Relaxed structures: I-4 ZnIn2Se4(001) on I4mm BaSrTi2O6(110) [perovskite (100)]

2 cells of ZnIn2Se4(001) on 2 of BaSrTi2O6(110), with [100] along [1-11]; the film is strained by −1.7% and −2.2% in the plane and +2.3% along its normal. The learned potential PET-MAD placed the film on the substrate, for up to three pairs of terminations. DFT then relaxed up to 6 Å on each side of the interface, with the rest of the substrate held and the rest of the film rigid, and the same atoms of each slab alone.

The interface (10 Ba, 16 In, 60 O, 32 Se, 10 Sr, 20 Ti and 8 Zn atoms), relaxed in r2SCAN+rVV10:
156
Lattice="5.5915 0 0 -0.0577 11.1829 0 0 0 56" pbc="T T F"
O 2.719 0.034 7.424
Ba 2.768 2.816 7.414
O 5.54 2.867 7.424
O 2.69 5.625 7.424
Ba 2.739 8.408 7.414
O 5.511 8.458 7.424
Sr 0 0.008 7.699
Sr -0.028 5.6 7.699
Ti 2.793 0.007 9.321
O 4.146 1.434 9.333
O 1.347 1.451 9.349
Ti -0.013 2.805 9.321
O 4.117 4.235 9.346
Ti 2.765 5.598 9.321
O 1.318 7.042 9.349
O 4.118 7.025 9.333
Ti -0.042 8.396 9.321
O 4.088 9.827 9.346
O 1.335 4.23 9.365
O 1.307 9.822 9.365
Ba 5.572 0.024 11.378
O 2.752 0.059 11.351
Sr 2.778 2.807 11.374
O 5.513 2.838 11.352
Ba 5.543 5.615 11.378
O 2.723 5.651 11.351
Sr 2.749 8.399 11.374
O 5.485 8.43 11.352
O 1.331 1.457 13.308
O 4.134 1.45 13.303
Ti -0.013 2.795 13.308
O 1.324 4.246 13.313
O 4.112 4.253 13.308
Ti 2.768 5.59 13.308
O 1.302 7.048 13.308
O 4.105 7.042 13.303
Ti -0.042 8.386 13.308
O 1.295 9.837 13.313
O 4.084 9.844 13.308
Ti 2.739 11.182 13.308
O 2.739 0.049 15.279
Sr 5.584 0.007 15.279
Ba 2.758 2.819 15.279
O 5.528 2.852 15.279
O 2.711 5.64 15.279
Sr 5.556 5.599 15.279
Ba 2.729 8.411 15.279
O 5.499 8.443 15.279
O 1.324 4.246 17.246
O 1.295 9.837 17.246
O 1.331 1.457 17.251
O 4.134 1.45 17.256
Ti -0.013 2.795 17.251
O 4.112 4.253 17.251
Ti 2.768 5.59 17.251
O 1.302 7.048 17.251
O 4.105 7.042 17.256
Ti -0.042 8.386 17.251
O 4.084 9.844 17.251
Ti 2.739 11.182 17.251
Ba 5.568 0.024 19.223
O 2.747 0.056 19.223
Sr 2.774 2.803 19.223
O 5.521 2.845 19.223
O 2.718 5.647 19.223
Ba 5.539 5.615 19.223
Sr 2.745 8.394 19.223
O 5.492 8.436 19.223
Ti 2.831 0.018 21.163
O 4.107 1.436 21.187
O 1.312 1.452 21.188
Ti 0.026 2.822 21.183
O 1.307 4.224 21.209
O 4.097 4.24 21.186
Ti 2.813 5.603 21.211
O 1.282 7.047 21.192
O 4.087 7.038 21.186
Ti -0.006 8.4 21.185
O 1.279 9.828 21.191
O 4.062 9.848 21.179
Sr 0.015 0.033 23.133
O 2.704 0.049 23.169
Ba 2.777 2.81 23.22
O 5.505 2.815 23.166
Sr 0.011 5.638 23.196
O 2.704 5.638 23.151
Ba 2.737 8.412 23.179
O 5.483 8.466 23.156
O 1.291 4.267 25.042
O 4.122 4.254 25.028
O 1.278 7.091 25.012
O 1.265 1.462 25.139
Ti 0.057 2.985 25.07
Ti 2.895 5.62 25.128
O 4.124 6.992 25.09
Ti -0.005 8.305 25.085
O 3.983 9.817 25.082
Ti 2.798 11.151 25.052
O 4.211 1.258 25.238
O 1.077 9.979 25.175
In 0.107 0.211 26.564
Se 2.402 5.638 27.693
Se 5.39 2.774 27.77
Se 5.372 8.739 27.76
Se 2.497 11.047 27.838
In 3.849 7.134 29.135
Zn 1.155 4.257 29.211
In 3.773 1.562 29.349
Zn 1.143 9.781 29.47
Se 5.475 5.769 30.688
Se 5.516 0.233 30.807
Se 2.247 2.86 30.919
Se 2.348 8.317 30.928
In 3.946 4.333 32.232
In 3.917 9.925 32.232
Se 2.487 0.343 33.633
Se 5.432 2.735 33.637
Se 2.459 5.935 33.633
Se 5.403 8.326 33.637
Zn 3.958 1.536 35.186
In 1.152 4.336 35.192
Zn 3.929 7.127 35.186
In 1.123 9.927 35.192
Se 5.153 0.055 36.734
Se 2.768 3.021 36.735
Se 5.124 5.646 36.734
Se 2.739 8.613 36.735
In 1.165 1.538 38.137
In 1.136 7.129 38.137
Se 5.269 3.139 39.537
Se 2.622 5.531 39.542
Se 5.24 8.73 39.537
Se 2.593 11.122 39.542
In 3.962 1.54 41.097
Zn 1.148 4.331 41.091
In 3.933 7.132 41.097
Zn 1.119 9.923 41.091
Se 5.579 0.226 42.64
Se 2.343 2.851 42.639
Se 5.55 5.817 42.64
Se 2.314 8.442 42.639
In 3.946 4.333 44.042
In 3.917 9.925 44.042
Se 2.526 0.45 45.35
Se 5.394 2.628 45.354
Se 2.352 5.9 45.441
Se 5.516 8.359 45.436
Zn 3.937 7.128 46.833
In 1.198 4.019 46.966
In 1.073 10.242 46.962
Zn 3.955 1.538 47.1
Se 4.914 5.398 48.439
In 1.149 7.121 48.388
Se 2.955 8.865 48.433
Se 5.1 0.016 48.593
Se 2.808 3.049 48.598

The strained slab of I-4 ZnIn2Se4(001) alone (16 In, 32 Se and 8 Zn atoms), relaxed in r2SCAN+rVV10:
56
Lattice="5.5915 0 0 -0.0577 11.1829 0 0 0 35.84" pbc="T T F"
In 0.497 0.849 6.691
Se 5.25 3.165 8.228
Se 1.938 6.255 8.293
Se 0.3 8.033 8.313
Se 2.675 11.026 8.259
In 3.931 1.57 9.763
Zn 1.001 4.363 9.822
In 3.911 7.134 9.873
Zn 1.276 9.879 9.865
Se 5.553 0.157 11.294
Se 2.338 2.933 11.315
Se 5.497 5.838 11.443
Se 2.345 8.404 11.486
In 3.947 4.336 12.817
In 3.918 9.927 12.817
Se 2.488 0.346 14.218
Se 5.433 2.737 14.222
Se 2.459 5.937 14.218
Se 5.404 8.329 14.222
Zn 3.959 1.538 15.771
In 1.153 4.338 15.777
Zn 3.93 7.129 15.771
In 1.124 9.93 15.777
Se 5.154 0.057 17.319
Se 2.769 3.024 17.32
Se 5.125 5.649 17.319
Se 2.74 8.615 17.32
In 1.165 1.54 18.722
In 1.137 7.131 18.722
Se 5.27 3.141 20.122
Se 2.623 5.533 20.127
Se 5.241 8.733 20.122
Se 2.594 11.124 20.127
In 3.963 1.542 21.682
Zn 1.148 4.334 21.676
In 3.934 7.134 21.682
Zn 1.12 9.925 21.676
Se 5.579 0.228 23.225
Se 2.343 2.853 23.224
Se 5.55 5.819 23.225
Se 2.314 8.444 23.224
In 3.947 4.336 24.627
In 3.918 9.927 24.627
Se 2.526 0.453 25.935
Se 5.394 2.63 25.939
Se 2.353 5.902 26.026
Se 5.516 8.361 26.021
Zn 3.937 7.13 27.418
In 1.074 10.245 27.547
In 1.199 4.022 27.551
Zn 3.955 1.54 27.685
Se 4.914 5.401 29.024
In 1.149 7.123 28.973
Se 2.955 8.867 29.018
Se 5.1 0.019 29.178
Se 2.808 3.051 29.183

The interface (10 Ba, 16 In, 60 O, 32 Se, 10 Sr, 20 Ti and 8 Zn atoms), relaxed in r2SCAN+rVV10:
156
Lattice="5.5915 0 0 -0.0577 11.1829 0 0 0 56" pbc="T T F"
O 4.052 1.434 7.098
O 1.283 1.476 7.104
O 1.266 4.208 7.092
O 4.03 4.243 7.11
O 4.023 7.026 7.098
O 1.254 7.067 7.104
O 1.237 9.8 7.092
O 4.001 9.834 7.11
Ti 2.86 0.03 7.211
Ti 0.057 2.826 7.208
Ti 2.831 5.622 7.211
Ti 0.028 8.417 7.208
Sr 2.8 2.828 8.932
Sr 2.772 8.42 8.932
Ba 5.584 0.033 9.011
Ba 5.555 5.625 9.011
O 2.732 0.042 9.069
O 5.501 2.837 9.068
O 2.703 5.633 9.069
O 5.472 8.428 9.068
O 4.104 1.436 11.035
O 4.089 4.256 11.041
O 4.075 7.027 11.035
O 4.06 9.847 11.041
Ti 2.846 0.019 11.062
O 1.296 1.448 11.053
Ti 0.034 2.813 11.061
O 1.292 4.233 11.05
Ti 2.817 5.61 11.062
O 1.267 7.039 11.053
Ti 0.005 8.404 11.061
O 1.263 9.825 11.05
O 2.739 0.049 13.007
Sr 5.584 0.007 13.007
Ba 2.758 2.819 13.007
O 5.528 2.852 13.007
O 2.711 5.64 13.007
Sr 5.556 5.599 13.007
Ba 2.729 8.411 13.007
O 5.499 8.443 13.007
O 1.331 1.457 14.979
O 4.134 1.45 14.984
Ti -0.013 2.795 14.979
O 1.324 4.246 14.973
O 4.112 4.253 14.979
Ti 2.768 5.59 14.979
O 1.302 7.048 14.979
O 4.105 7.042 14.984
Ti -0.042 8.386 14.979
O 1.295 9.837 14.973
O 4.084 9.844 14.979
Ti 2.739 11.182 14.979
Ba 5.568 0.024 16.95
O 2.747 0.056 16.95
Sr 2.774 2.803 16.95
O 5.521 2.845 16.95
O 2.718 5.647 16.95
Ba 5.539 5.615 16.95
Sr 2.745 8.394 16.95
O 5.492 8.436 16.95
O 1.331 1.457 18.922
O 4.134 1.45 18.917
Ti -0.013 2.795 18.922
O 1.324 4.246 18.927
O 4.112 4.253 18.922
Ti 2.768 5.59 18.922
O 1.302 7.048 18.922
O 4.105 7.042 18.917
Ti -0.042 8.386 18.922
O 1.295 9.837 18.927
O 4.084 9.844 18.922
Ti 2.739 11.182 18.922
O 2.752 0.086 20.875
Ba 2.751 2.827 20.879
O 5.53 2.859 20.934
O 2.722 5.595 20.88
Sr 5.54 5.682 20.874
Ba 2.724 8.41 20.871
O 5.502 8.438 20.857
Sr 5.518 11.124 20.872
Ti 5.538 2.821 22.773
O 1.312 7.014 22.836
O 1.307 9.84 22.842
O 1.316 1.475 22.94
O 4.122 7.02 22.852
Ti 5.514 8.396 22.916
O 4.104 9.836 22.857
Ti 2.707 11.179 22.942
O 4.17 1.481 22.954
O 1.313 4.203 22.968
O 4.15 4.201 22.985
Ti 2.724 5.631 22.961
Sr 2.718 2.803 24.643
Sr 2.705 8.414 24.686
O 2.757 0.033 24.775
O 2.713 5.707 24.789
O 5.544 8.424 24.756
Ba 5.508 5.689 24.891
Ba 5.501 11.14 24.85
O 0.014 2.813 25.289
In 5.514 2.743 27.315
Se 3.202 8.446 27.87
Se 0.33 0.205 28.113
Se 2.97 3.098 28.11
Se 0.102 5.374 28.158
In 1.786 7.011 29.41
Zn 4.367 9.803 29.458
In 1.883 1.393 29.776
Zn 4.389 4.321 29.877
Se 0.132 8.368 30.959
Se 3.419 0.024 31.244
Se 0.085 2.675 31.206
Se 3.197 5.815 31.286
In 1.63 4.207 32.574
In 1.602 9.798 32.574
Se 0.172 0.217 33.974
Se 3.116 2.608 33.979
Se 0.143 5.808 33.974
Se 3.088 8.2 33.979
Zn 1.642 1.409 35.528
In 4.428 4.209 35.534
Zn 1.613 7.001 35.528
In 4.399 9.801 35.534
Se 0.453 2.895 37.077
Se 2.808 5.52 37.076
Se 0.424 8.486 37.077
Se 2.779 11.111 37.076
In 4.441 1.411 38.479
In 4.412 7.003 38.479
Se 2.953 3.013 39.879
Se 0.306 5.404 39.884
Se 2.924 8.604 39.879
Se 0.278 10.996 39.884
In 1.646 1.414 41.439
Zn 4.423 4.205 41.433
In 1.617 7.005 41.439
Zn 4.395 9.796 41.433
Se 3.263 0.099 42.981
Se 0.027 2.724 42.98
Se 3.234 5.691 42.981
Se -0.002 8.316 42.98
In 1.63 4.207 44.384
In 1.602 9.798 44.384
Se 0.21 0.324 45.692
Se 3.078 2.502 45.696
Se 0.036 5.773 45.783
Se 3.2 8.232 45.778
Zn 1.621 7.002 47.175
In 4.474 3.893 47.308
In 4.349 10.116 47.303
Zn 1.639 1.412 47.442
In 4.424 6.995 48.73
Se 2.598 5.272 48.781
Se 0.639 8.738 48.775
Se 0.492 2.922 48.94
Se 2.726 11.073 48.935
